Relaxed point defects in ZnO (Fm-3m)

Each is one defect in a periodic cell, named by the atoms that it adds and removes. Nearby atoms may have rearranged, and its site needn't be the most stable one. Unless it was free, the lattice is the bulk crystal's, which may come from another functional.

One interstitial Ga atom (GaO36Zn36, charge +3), loosely relaxed in r2SCAN:
73
Lattice="0 -4.2675 8.5349 8.5349 0 4.2675 -4.2675 8.5349 0" pbc="T T T"
O -2.134 4.307 0.087
Zn 2.273 0.056 1.94
O -0.036 0.031 1.987
Zn -0.007 2.127 2.082
O 2.129 2.103 2.09
Zn -2.126 4.309 2.133
Zn 2.088 4.26 2.136
O -0.03 4.277 2.171
Zn 0.014 6.412 2.177
O -2.248 6.504 2.255
Zn 0.6 -0.597 3.656
O 6.416 -0.016 4.238
O 0.073 2.141 4.171
O 4.331 6.349 4.183
Zn 2.126 6.4 4.241
Zn 4.312 0.002 4.263
O 2.244 0.052 4.342
Zn 2.155 2.118 4.257
Zn 6.41 2.079 4.304
O 4.281 2.152 4.259
O 2.129 4.247 4.273
Zn 4.193 4.222 4.299
O -2.113 4.294 4.287
Zn 0.039 4.26 4.272
O 0.049 6.409 4.278
Zn -1.952 6.298 4.354
Ga -0.812 0.834 5.106
O -1.941 1.963 6.228
Zn 4.215 6.257 6.21
Zn -0.003 -2.148 6.416
O 2.142 -2.113 6.397
Zn 4.301 -2.084 6.423
Zn 2.157 0.014 6.419
O 4.296 0.019 6.419
Zn 6.408 -0.005 6.363
Zn 4.218 2.112 6.355
O 6.394 2.136 6.391
O 2.103 2.159 6.425
O 4.282 4.226 6.435
Zn -2.133 4.307 6.393
O -0.013 4.345 6.383
Zn 2.147 4.297 6.405
O 2.185 6.395 6.38
O 0.052 -0.041 6.463
Zn 0.147 2.414 6.72
Zn 6.117 2.371 8.348
O -2.106 4.222 8.445
O -0.008 -2.126 8.503
Zn 2.117 -2.088 8.5
O 4.275 -2.099 8.536
Zn 6.39 -2.131 8.546
O 2.092 0.019 8.538
Zn 4.216 0.003 8.534
O 6.374 -0.032 8.47
O 2.092 4.256 8.54
Zn 4.189 4.3 8.542
Zn -0.007 -0.006 8.589
Zn -2.134 2.134 8.567
O -0.063 2.136 8.648
Zn 2.13 2.127 8.594
O 4.194 2.124 8.553
Zn 0.027 4.364 8.569
O 4.182 6.326 8.634
O 4.193 0.01 10.648
O 4.307 4.204 10.647
O 4.286 -4.262 10.671
Zn 4.231 -2.149 10.673
O 6.378 -2.125 10.696
O 2.114 2.131 10.682
Zn 4.206 2.119 10.657
Zn 2.137 4.264 10.67
Zn 6.125 -0.159 10.959
Zn 4.273 4.263 12.735

One interstitial Ga atom (GaO36Zn36, charge +1), loosely relaxed in r2SCAN:
73
Lattice="0 -4.2675 8.5349 8.5349 0 4.2675 -4.2675 8.5349 0" pbc="T T T"
O -2.171 4.298 0.092
O -0.021 -0.01 1.887
Zn 2.278 0.055 1.946
Zn -0.003 2.1 2.14
O 2.116 2.105 2.115
O -0.03 4.302 2.132
Zn -2.136 4.281 2.153
Zn 2.09 4.262 2.16
Zn 0.015 6.426 2.168
O -2.225 6.484 2.227
Zn 0.604 -0.611 3.639
O 6.385 -0.008 4.238
O 0.039 2.325 4.224
O 4.324 6.349 4.181
Zn 2.145 6.409 4.248
O 2.35 0.011 4.291
Zn 4.344 0.008 4.265
Zn 2.122 2.102 4.263
O 4.282 2.149 4.254
Zn 6.418 2.103 4.301
Zn 4.212 4.217 4.285
O -2.135 4.288 4.283
Zn 0.043 4.311 4.286
O 2.152 4.275 4.282
Zn -1.974 6.297 4.343
O 0.053 6.374 4.279
Ga -0.65 0.66 4.939
O -1.947 1.955 6.218
Zn 4.217 6.249 6.216
Zn -0.001 -2.092 6.4
O 2.127 -2.105 6.4
Zn 4.294 -2.077 6.444
Zn 2.121 0.014 6.393
O 4.266 0.012 6.405
Zn 6.418 -0.002 6.414
O 2.097 2.142 6.41
Zn 4.229 2.1 6.36
O 6.399 2.123 6.415
O 4.264 4.211 6.399
Zn -2.132 4.3 6.388
Zn 2.135 4.282 6.406
O -0.004 4.353 6.421
O 2.173 6.41 6.396
O 0.029 0.019 6.637
Zn 0.078 2.349 6.643
Zn 6.177 2.305 8.437
O -2.097 4.224 8.44
O -0.007 -2.133 8.529
Zn 2.101 -2.093 8.512
Zn 6.404 -2.094 8.542
Zn 4.174 0.005 8.538
O 6.177 0.006 8.516
O 4.183 2.178 8.542
Zn 4.197 4.244 8.531
O 2.09 4.268 8.535
O 4.242 -2.124 8.55
Zn -0.013 -0.002 8.631
O 2.136 0.022 8.57
Zn -2.132 2.132 8.563
Zn 2.102 2.135 8.576
O -0.051 2.177 8.634
Zn 0.027 4.346 8.551
O 4.214 6.217 8.602
O 4.303 -4.251 10.653
Zn 4.246 -2.132 10.669
O 6.402 -2.103 10.686
O 4.191 0.005 10.689
O 2.115 2.143 10.681
Zn 4.21 2.112 10.653
O 4.304 4.204 10.678
Zn 2.143 4.286 10.654
Zn 6.185 -0.078 10.898
Zn 4.27 4.272 12.704

One interstitial Ga atom (GaO36Zn36, charge +2, atomic moments summing to 0.8 μB), loosely relaxed in r2SCAN:
73
Lattice="0 -4.2675 8.5349 8.5349 0 4.2675 -4.2675 8.5349 0" pbc="T T T"
O -2.152 4.309 0.09
O -0.035 0.02 1.947
Zn 2.278 0.058 1.942
Zn -0.01 2.121 2.099
O 2.132 2.103 2.091
Zn -2.135 4.302 2.142
Zn 2.089 4.262 2.143
O -0.034 4.293 2.153
Zn 0.014 6.418 2.173
O -2.249 6.506 2.25
Zn 0.608 -0.611 3.645
O 6.401 -0.013 4.24
O 0.057 2.225 4.187
Zn 2.128 6.404 4.241
O 4.331 6.353 4.179
O 2.292 0.037 4.325
Zn 4.321 0.005 4.265
Zn 2.141 2.112 4.258
Zn 6.407 2.09 4.308
O 4.277 2.155 4.259
Zn 4.2 4.222 4.293
O -2.123 4.293 4.286
Zn 0.038 4.275 4.275
O 2.137 4.261 4.273
O 0.05 6.396 4.276
Zn -1.954 6.297 4.356
Ga -0.731 0.742 5.019
O -1.908 1.924 6.189
Zn 4.212 6.254 6.207
Zn -0.001 -2.129 6.412
O 2.145 -2.117 6.402
Zn 4.302 -2.083 6.431
Zn 2.143 0.016 6.409
O 4.282 0.017 6.416
Zn 6.409 -0.003 6.383
Zn 4.218 2.111 6.361
O 6.383 2.14 6.404
O 2.095 2.162 6.425
O 4.272 4.226 6.421
Zn -2.132 4.301 6.394
O -0.012 4.345 6.397
Zn 2.139 4.289 6.406
O 2.18 6.393 6.378
O 0.046 -0.02 6.54
Zn 0.11 2.385 6.681
Zn 6.143 2.343 8.393
O -2.1 4.215 8.444
O -0.009 -2.127 8.514
Zn 2.114 -2.088 8.504
O 4.265 -2.113 8.544
Zn 6.397 -2.12 8.547
Zn 4.204 0.005 8.54
O 6.283 -0.019 8.485
O 2.092 4.26 8.542
Zn 4.195 4.281 8.54
Zn -0.011 0 8.601
O 2.11 0.022 8.551
Zn -2.132 2.133 8.57
Zn 2.121 2.131 8.587
O 4.19 2.147 8.553
O -0.06 2.153 8.639
Zn 0.03 4.353 8.561
O 4.192 6.277 8.627
Zn 4.239 -2.141 10.674
O 6.38 -2.111 10.703
O 4.194 0.013 10.665
O 2.115 2.139 10.682
Zn 4.207 2.118 10.656
O 4.31 4.201 10.664
O 0.025 4.274 10.666
Zn 2.14 4.275 10.667
Zn 6.153 -0.118 10.933
Zn 4.272 4.266 12.729
